Relaxed structures: Pnma MoO3(100) on P-4m2 CdZnTe2(100) [zincblende (110)]

6 cells of MoO3(100) on 3 of CdZnTe2(100), with [001] along [011]; the film is strained by +0.1% and −1.8% in the plane and +1.4% along its normal. The learned potential PET-MAD placed the film on the substrate, for up to three pairs of terminations. DFT then relaxed up to 6 Å on each side of the interface, with the rest of the substrate held and the rest of the film rigid, and the same atoms of each slab alone.

The strained slab of Pnma MoO3(100) alone (36 Mo and 108 O atoms), relaxed in r2SCAN+rVV10:
144
Lattice="4.4305 6.3806 0 -8.861 6.3806 0 0 0 33.6" pbc="T T F"
O -0.804 3.587 6.808
O -3.758 5.713 6.808
O 1.411 6.777 6.808
O -6.711 7.84 6.808
O -1.542 8.904 6.808
O -4.496 11.031 6.808
Mo -0.714 3.713 8.467
Mo -3.668 5.84 8.467
Mo 1.5 6.903 8.467
Mo -6.622 7.966 8.467
Mo -1.453 9.03 8.467
Mo -4.407 11.157 8.467
O -1.941 1.949 8.692
O -4.895 4.076 8.691
O 0.274 5.139 8.693
O -7.848 6.203 8.693
O -2.679 7.266 8.693
O -5.633 9.393 8.692
O 0.588 2.405 9.026
O -2.366 4.532 9.026
O 2.802 5.596 9.026
O -5.32 6.659 9.026
O -0.151 7.722 9.026
O -3.105 9.849 9.026
O -0.877 3.491 10.866
O -3.83 5.619 10.866
O 1.339 6.682 10.866
O -6.784 7.745 10.866
O -1.615 8.808 10.866
O -4.569 10.935 10.866
O -0.563 0.761 11.19
O -3.516 2.887 11.19
O 1.653 3.951 11.19
O -6.47 5.014 11.19
O -1.301 6.078 11.19
O -4.255 8.204 11.19
Mo 0.424 2.182 11.421
Mo -2.529 4.309 11.421
Mo 2.639 5.372 11.421
Mo -5.483 6.436 11.421
Mo -0.314 7.499 11.421
Mo -3.268 9.626 11.421
O 0.515 2.309 13.084
O -2.439 4.436 13.084
O 2.73 5.5 13.084
O -5.393 6.563 13.084
O -0.224 7.626 13.084
O -3.177 9.753 13.084
O -2.069 1.78 13.712
O -5.023 3.907 13.712
O 0.146 4.97 13.712
O -7.977 6.034 13.712
O -2.808 7.097 13.712
O -5.761 9.224 13.712
Mo -2.15 1.647 15.379
Mo -5.104 3.774 15.379
Mo 0.065 4.837 15.379
Mo -8.058 5.901 15.379
Mo -2.889 6.964 15.379
Mo -5.843 9.091 15.379
O -0.902 3.399 15.61
O -3.856 5.526 15.61
O 1.313 6.59 15.61
O -6.809 7.653 15.61
O -1.64 8.717 15.61
O -4.594 10.844 15.61
O -0.49 0.826 15.936
O -3.444 2.953 15.936
O 1.725 4.017 15.936
O -6.397 5.08 15.936
O -1.228 6.144 15.936
O -4.182 8.271 15.936
O -1.987 1.871 17.764
O -4.94 3.998 17.764
O 0.229 5.061 17.764
O -7.894 6.125 17.764
O -2.725 7.188 17.764
O -5.679 9.315 17.764
O 0.644 2.486 18.093
O -2.31 4.612 18.093
O 2.859 5.676 18.093
O -5.263 6.739 18.093
O -0.094 7.803 18.093
O -3.048 9.93 18.093
Mo -0.33 1.051 18.321
Mo -3.283 3.178 18.321
Mo 1.886 4.242 18.321
Mo -6.237 5.305 18.321
Mo -1.068 6.369 18.321
Mo -4.022 8.495 18.321
O -0.414 0.923 19.988
O -3.368 3.05 19.988
O 1.801 4.113 19.988
O -6.322 5.177 19.988
O -1.153 6.24 19.988
O -4.106 8.367 19.988
O -0.782 3.584 20.619
O -3.736 5.711 20.619
O 1.433 6.774 20.619
O -6.689 7.838 20.619
O -1.52 8.901 20.619
O -4.474 11.028 20.619
Mo -0.696 3.705 22.284
Mo -3.65 5.832 22.284
Mo 1.519 6.896 22.284
Mo -6.604 7.959 22.284
Mo -1.435 9.022 22.284
Mo -4.388 11.149 22.284
O -1.924 1.934 22.522
O -4.878 4.061 22.522
O 0.291 5.124 22.522
O -7.832 6.188 22.522
O -2.663 7.251 22.522
O -5.617 9.378 22.522
O 0.607 2.397 22.836
O -2.347 4.524 22.836
O 2.822 5.587 22.836
O -5.3 6.651 22.836
O -0.131 7.714 22.836
O -3.085 9.841 22.836
O -0.85 3.489 24.679
O -3.803 5.615 24.679
O 1.365 6.679 24.679
O -6.757 7.742 24.679
O -1.588 8.806 24.679
O -4.542 10.933 24.679
O -0.534 0.755 25.02
O -3.488 2.882 25.02
O 1.681 3.945 25.02
O -6.441 5.009 25.02
O -1.272 6.072 25.02
O -4.226 8.199 25.02
Mo 0.45 2.182 25.247
Mo -2.504 4.309 25.247
Mo 2.665 5.373 25.247
Mo -5.457 6.436 25.247
Mo -0.288 7.499 25.247
Mo -3.242 9.626 25.247
O 0.542 2.312 26.904
O -2.411 4.439 26.904
O 2.757 5.503 26.904
O -5.365 6.566 26.904
O -0.196 7.63 26.904
O -3.15 9.756 26.904

The interface (15 Cd, 36 Mo, 108 O, 30 Te and 15 Zn atoms), relaxed in r2SCAN+rVV10:
204
Lattice="4.4305 6.3806 0 -8.861 6.3806 0 0 0 56" pbc="T T F"
Te -2.219 4.465 6.576
Te 2.211 4.465 6.576
Te -2.219 10.846 6.576
Cd -4.434 5.92 7.295
Cd -0.004 5.92 7.295
Cd -4.434 12.3 7.295
Te -0.003 1.747 8.941
Zn -2.218 3.23 8.882
Zn 2.213 3.23 8.882
Te -4.434 8.128 8.941
Te -0.003 8.128 8.941
Zn -2.218 9.61 8.882
Cd 0 0 11.145
Te -2.215 4.653 11.145
Te 2.215 4.653 11.145
Cd -4.43 6.381 11.145
Cd 0 6.381 11.145
Te -2.215 11.034 11.145
Te 0 1.727 13.361
Zn -2.215 3.19 13.361
Zn 2.215 3.19 13.361
Te -4.431 8.108 13.361
Te 0 8.108 13.361
Zn -2.215 9.571 13.361
Cd 0 0 15.576
Te -2.215 4.653 15.576
Te 2.215 4.653 15.576
Cd -4.43 6.381 15.576
Cd 0 6.381 15.576
Te -2.215 11.034 15.576
Te 0 1.727 17.791
Zn -2.215 3.19 17.791
Zn 2.215 3.19 17.791
Te -4.431 8.108 17.791
Te 0 8.108 17.791
Zn -2.215 9.571 17.791
Cd 0 0 20.006
Te -2.215 4.653 20.006
Te 2.215 4.653 20.006
Cd -4.43 6.381 20.006
Cd 0 6.381 20.006
Te -2.215 11.034 20.006
Te -0.014 1.699 22.242
Zn -2.228 3.174 22.191
Zn 2.201 3.17 22.191
Zn -2.225 9.536 22.185
Te -4.448 8.07 22.259
Te -0.004 8.071 22.262
Te -2.22 4.732 24.338
Te 2.188 4.684 24.367
Te -2.236 11.052 24.357
Cd -0.015 0.024 24.542
Cd -4.464 6.423 24.592
Cd 0.003 6.46 24.626
Zn -2.238 2.807 26.073
Zn -6.668 9.121 26.097
Zn -2.272 9.14 26.124
Te -0.048 1.631 26.813
Te -4.476 7.987 26.9
Te -0.013 8.091 26.892
O -1.563 2.982 29.333
O -4.441 4.913 29.33
O 0.795 5.888 29.325
O -7.243 7.005 29.336
O -2.223 8.229 29.339
O -5.186 10.321 29.332
Mo -1.573 2.721 30.987
Mo -4.518 4.828 30.997
Mo 0.661 5.878 30.99
Mo -7.449 6.953 30.994
Mo -2.296 8.028 30.998
Mo -5.251 10.158 30.996
O 1.873 7.661 31.146
O -3.282 6.589 31.173
O -6.247 8.732 31.205
O -4.015 11.909 31.211
O -0.339 4.467 31.265
O -1.08 9.79 31.253
O 0.08 1.875 31.485
O -0.644 7.196 31.521
O -2.877 4.011 31.583
O 2.313 5.078 31.575
O -5.801 6.137 31.582
O -3.615 9.321 31.562
O -1.404 2.911 33.367
O -4.342 5.068 33.402
O 0.824 6.134 33.38
O -7.308 7.193 33.369
O -2.141 8.235 33.373
O -5.089 10.374 33.389
O 1.233 3.537 33.708
O -1.7 5.652 33.71
O 3.461 6.723 33.71
O -4.669 7.794 33.717
O 0.497 8.854 33.712
O -2.447 10.976 33.714
Mo 0.25 2.111 33.94
Mo -2.696 4.237 33.94
Mo 2.47 5.304 33.941
Mo -5.652 6.37 33.941
Mo -0.484 7.428 33.94
Mo -3.437 9.556 33.94
O 0.162 1.983 35.602
O -2.791 4.11 35.602
O 2.378 5.174 35.602
O -5.745 6.237 35.602
O -0.576 7.301 35.602
O -3.53 9.428 35.602
O -0.207 4.64 36.231
O -3.161 6.766 36.231
O 2.008 7.83 36.231
O -6.115 8.893 36.231
O -0.946 9.957 36.231
O -3.899 12.084 36.231
Mo -0.126 4.772 37.897
Mo -3.08 6.899 37.897
Mo 2.089 7.963 37.897
Mo -6.034 9.026 37.897
Mo -0.865 10.09 37.897
Mo -3.818 12.217 37.897
O -1.375 3.02 38.128
O -4.328 5.147 38.128
O 0.84 6.21 38.128
O -7.282 7.274 38.128
O -2.113 8.337 38.128
O -5.067 10.464 38.128
O 1.167 3.466 38.454
O -1.787 5.593 38.454
O 3.382 6.657 38.454
O -4.74 7.72 38.454
O 0.428 8.783 38.454
O -2.525 10.91 38.454
O -0.29 4.549 40.282
O -3.244 6.676 40.282
O 1.925 7.739 40.282
O -6.197 8.803 40.282
O -1.028 9.866 40.282
O -3.982 11.993 40.282
O 0.033 1.807 40.611
O -2.921 3.934 40.611
O 2.248 4.997 40.611
O -5.874 6.061 40.611
O -0.705 7.124 40.611
O -3.659 9.251 40.611
Mo 1.007 3.241 40.84
Mo -1.947 5.368 40.84
Mo 3.222 6.432 40.84
Mo -4.901 7.495 40.84
Mo 0.268 8.559 40.84
Mo -2.686 10.685 40.84
O 1.091 3.37 42.507
O -1.862 5.497 42.507
O 3.307 6.56 42.507
O -4.816 7.623 42.507
O 0.353 8.687 42.507
O -2.601 10.814 42.507
O -1.495 2.836 43.137
O -4.449 4.963 43.137
O 0.72 6.026 43.137
O -7.402 7.09 43.137
O -2.233 8.153 43.137
O -5.187 10.28 43.137
Mo -1.58 2.714 44.803
Mo -4.534 4.841 44.803
Mo 0.635 5.905 44.803
Mo -7.488 6.968 44.803
Mo -2.319 8.031 44.803
Mo -5.273 10.158 44.803
O -0.352 4.486 45.041
O -3.306 6.612 45.041
O 1.863 7.676 45.041
O -6.26 8.739 45.041
O -1.091 9.803 45.041
O -4.044 11.93 45.041
O 0.07 1.896 45.355
O -2.884 4.022 45.355
O 2.285 5.086 45.355
O -5.837 6.149 45.355
O -0.668 7.213 45.355
O -3.622 9.34 45.355
O -1.427 2.931 47.197
O -4.381 5.058 47.197
O 0.788 6.121 47.197
O -7.334 7.185 47.197
O -2.165 8.248 47.197
O -5.119 10.375 47.197
O 1.211 3.538 47.538
O -1.743 5.664 47.538
O 3.426 6.728 47.538
O -4.696 7.791 47.538
O 0.473 8.855 47.538
O -2.481 10.982 47.538
Mo 0.227 2.11 47.765
Mo -2.727 4.237 47.765
Mo 2.442 5.301 47.765
Mo -5.68 6.364 47.765
Mo -0.512 7.427 47.765
Mo -3.465 9.554 47.765
O 0.135 1.98 49.423
O -2.819 4.107 49.423
O 2.35 5.17 49.423
O -5.772 6.234 49.423
O -0.604 7.297 49.423
O -3.557 9.424 49.423
